Relaxed structures from a DFT study of the Ir vacancy on fcc Ir(111)

They can include metastable forms and reference structures, such as a clean host or a free molecule. Learned potentials proposed many of the starting structures, and made any amorphous part.

A slab (Ir79), relaxed in r2SCAN with the first 32 atoms held:
79
Lattice="-5.4376 9.4182 0 -10.8752 0 0 0 0 24" pbc="T T F"
Ir -9.516 0.785 6.5
Ir -6.797 0.785 6.5
Ir -4.078 0.785 6.5
Ir -1.359 0.785 6.5
Ir -10.875 3.139 6.5
Ir -8.156 3.139 6.5
Ir -5.438 3.139 6.5
Ir -2.719 3.139 6.5
Ir -12.235 5.494 6.5
Ir -9.516 5.494 6.5
Ir -6.797 5.494 6.5
Ir -4.078 5.494 6.5
Ir -13.594 7.848 6.5
Ir -10.875 7.848 6.5
Ir -8.156 7.848 6.5
Ir -5.438 7.848 6.5
Ir -8.156 0 8.72
Ir -5.438 0 8.72
Ir -2.719 0 8.72
Ir 0 0 8.72
Ir -9.516 2.355 8.72
Ir -6.797 2.355 8.72
Ir -4.078 2.355 8.72
Ir -1.359 2.355 8.72
Ir -10.875 4.709 8.72
Ir -8.156 4.709 8.72
Ir -5.438 4.709 8.72
Ir -2.719 4.709 8.72
Ir -12.235 7.064 8.72
Ir -9.516 7.064 8.72
Ir -6.797 7.064 8.72
Ir -4.078 7.064 8.72
Ir -10.871 1.574 10.933
Ir -8.156 1.567 10.924
Ir -5.438 1.567 10.924
Ir -2.724 1.574 10.932
Ir -12.235 3.922 10.921
Ir -9.519 3.927 10.924
Ir -6.797 3.925 10.927
Ir -4.075 3.927 10.924
Ir -13.59 6.282 10.927
Ir -10.879 6.282 10.927
Ir -8.16 6.281 10.924
Ir -5.435 6.281 10.924
Ir -14.956 8.636 10.922
Ir -12.235 8.63 10.927
Ir -9.513 8.636 10.921
Ir -6.797 8.629 10.932
Ir -9.516 0.781 13.128
Ir -6.797 0.76 13.146
Ir -4.078 0.781 13.128
Ir -1.359 0.787 13.131
Ir -10.88 3.144 13.128
Ir -8.155 3.142 13.136
Ir -5.439 3.142 13.136
Ir -2.714 3.144 13.128
Ir -9.539 5.509 13.146
Ir -6.797 5.495 13.136
Ir -4.055 5.509 13.146
Ir -8.161 7.854 13.128
Ir -5.433 7.854 13.128
Ir -12.235 5.53 13.191
Ir -13.564 7.833 13.191
Ir -10.905 7.833 13.191
Ir -8.181 0.046 15.284
Ir -5.412 0.047 15.284
Ir -12.235 2.366 15.303
Ir -9.517 2.355 15.31
Ir -6.797 2.352 15.311
Ir -4.077 2.356 15.31
Ir -10.849 4.667 15.285
Ir -8.162 4.714 15.311
Ir -5.433 4.714 15.311
Ir -2.746 4.667 15.285
Ir -9.464 7.066 15.284
Ir -6.797 7.068 15.31
Ir -4.129 7.066 15.284
Ir -16.306 9.416 15.303
Ir -8.164 9.416 15.303

A slab (Ir149), relaxed in r2SCAN with the first 75 atoms held:
149
Lattice="-6.797 11.7728 0 -13.5941 0 0 0 0 26" pbc="T T F"
Ir -13.594 1.57 6.5
Ir -10.875 1.57 6.5
Ir -8.156 1.57 6.5
Ir -5.438 1.57 6.5
Ir -2.719 1.57 6.5
Ir -14.954 3.924 6.5
Ir -12.235 3.924 6.5
Ir -9.516 3.924 6.5
Ir -6.797 3.924 6.5
Ir -4.078 3.924 6.5
Ir -16.313 6.279 6.5
Ir -13.594 6.279 6.5
Ir -10.875 6.279 6.5
Ir -8.156 6.279 6.5
Ir -5.438 6.279 6.5
Ir -17.672 8.633 6.5
Ir -14.954 8.633 6.5
Ir -12.235 8.633 6.5
Ir -9.516 8.633 6.5
Ir -6.797 8.633 6.5
Ir -19.032 10.988 6.5
Ir -16.313 10.988 6.5
Ir -13.594 10.988 6.5
Ir -10.875 10.988 6.5
Ir -8.156 10.988 6.5
Ir -12.235 0.785 8.72
Ir -9.516 0.785 8.72
Ir -6.797 0.785 8.72
Ir -4.078 0.785 8.72
Ir -1.359 0.785 8.72
Ir -13.594 3.139 8.72
Ir -10.875 3.139 8.72
Ir -8.156 3.139 8.72
Ir -5.438 3.139 8.72
Ir -2.719 3.139 8.72
Ir -14.954 5.494 8.72
Ir -12.235 5.494 8.72
Ir -9.516 5.494 8.72
Ir -6.797 5.494 8.72
Ir -4.078 5.494 8.72
Ir -16.313 7.849 8.72
Ir -13.594 7.849 8.72
Ir -10.875 7.849 8.72
Ir -8.156 7.849 8.72
Ir -5.438 7.849 8.72
Ir -17.672 10.203 8.72
Ir -14.954 10.203 8.72
Ir -12.235 10.203 8.72
Ir -9.516 10.203 8.72
Ir -6.797 10.203 8.72
Ir -10.875 0 10.94
Ir -8.156 0 10.94
Ir -5.438 0 10.94
Ir -2.719 0 10.94
Ir 0 0 10.94
Ir -12.235 2.355 10.94
Ir -9.516 2.355 10.94
Ir -6.797 2.355 10.94
Ir -4.078 2.355 10.94
Ir -1.359 2.355 10.94
Ir -13.594 4.709 10.94
Ir -10.875 4.709 10.94
Ir -8.156 4.709 10.94
Ir -5.438 4.709 10.94
Ir -2.719 4.709 10.94
Ir -14.954 7.064 10.94
Ir -12.235 7.064 10.94
Ir -9.516 7.064 10.94
Ir -6.797 7.064 10.94
Ir -4.078 7.064 10.94
Ir -16.313 9.418 10.94
Ir -13.594 9.418 10.94
Ir -10.875 9.418 10.94
Ir -8.156 9.418 10.94
Ir -5.438 9.418 10.94
Ir -13.593 1.571 13.176
Ir -10.875 1.565 13.174
Ir -8.157 1.565 13.174
Ir -5.439 1.571 13.177
Ir -2.719 1.57 13.171
Ir -14.952 3.925 13.176
Ir -12.234 3.925 13.175
Ir -9.516 3.923 13.174
Ir -6.797 3.925 13.175
Ir -4.079 3.925 13.176
Ir -16.313 6.276 13.169
Ir -13.598 6.282 13.174
Ir -10.876 6.279 13.174
Ir -8.155 6.279 13.174
Ir -5.434 6.282 13.174
Ir -17.668 8.636 13.179
Ir -14.957 8.636 13.179
Ir -12.239 8.635 13.174
Ir -9.516 8.633 13.175
Ir -6.792 8.635 13.174
Ir -19.034 10.989 13.169
Ir -16.313 10.983 13.179
Ir -13.591 10.989 13.169
Ir -10.875 10.986 13.177
Ir -8.156 10.986 13.176
Ir -12.238 0.783 15.373
Ir -9.516 0.762 15.393
Ir -6.793 0.783 15.374
Ir -4.077 0.785 15.381
Ir -1.36 0.785 15.381
Ir -13.595 3.139 15.378
Ir -10.873 3.137 15.378
Ir -8.158 3.137 15.378
Ir -5.436 3.139 15.378
Ir -2.719 3.139 15.381
Ir -14.957 5.492 15.373
Ir -12.236 5.497 15.378
Ir -9.516 5.494 15.38
Ir -6.795 5.497 15.378
Ir -4.074 5.492 15.374
Ir -10.878 7.848 15.378
Ir -8.153 7.848 15.378
Ir -16.313 7.88 15.424
Ir -13.613 7.86 15.393
Ir -5.418 7.86 15.393
Ir -17.645 10.187 15.424
Ir -14.981 10.187 15.424
Ir -12.234 10.207 15.373
Ir -9.515 10.204 15.378
Ir -6.797 10.207 15.373
Ir -10.892 0.022 17.527
Ir -8.139 0.022 17.527
Ir -12.233 2.352 17.548
Ir -6.798 2.353 17.548
Ir -16.312 4.714 17.547
Ir -13.595 4.711 17.548
Ir -10.87 4.712 17.547
Ir -8.161 4.712 17.548
Ir -5.436 4.711 17.548
Ir -14.942 7.039 17.527
Ir -4.089 7.039 17.527
Ir -9.516 7.059 17.548
Ir -13.567 9.422 17.527
Ir -10.877 9.418 17.548
Ir -8.154 9.418 17.548
Ir -5.465 9.421 17.527
Ir -20.386 11.771 17.547
Ir -12.238 11.771 17.547
Ir -2.719 0.003 17.551
Ir -9.515 2.35 17.558
Ir -4.075 2.353 17.551
Ir -1.362 2.353 17.551
Ir -12.238 7.065 17.558
Ir -6.793 7.066 17.558
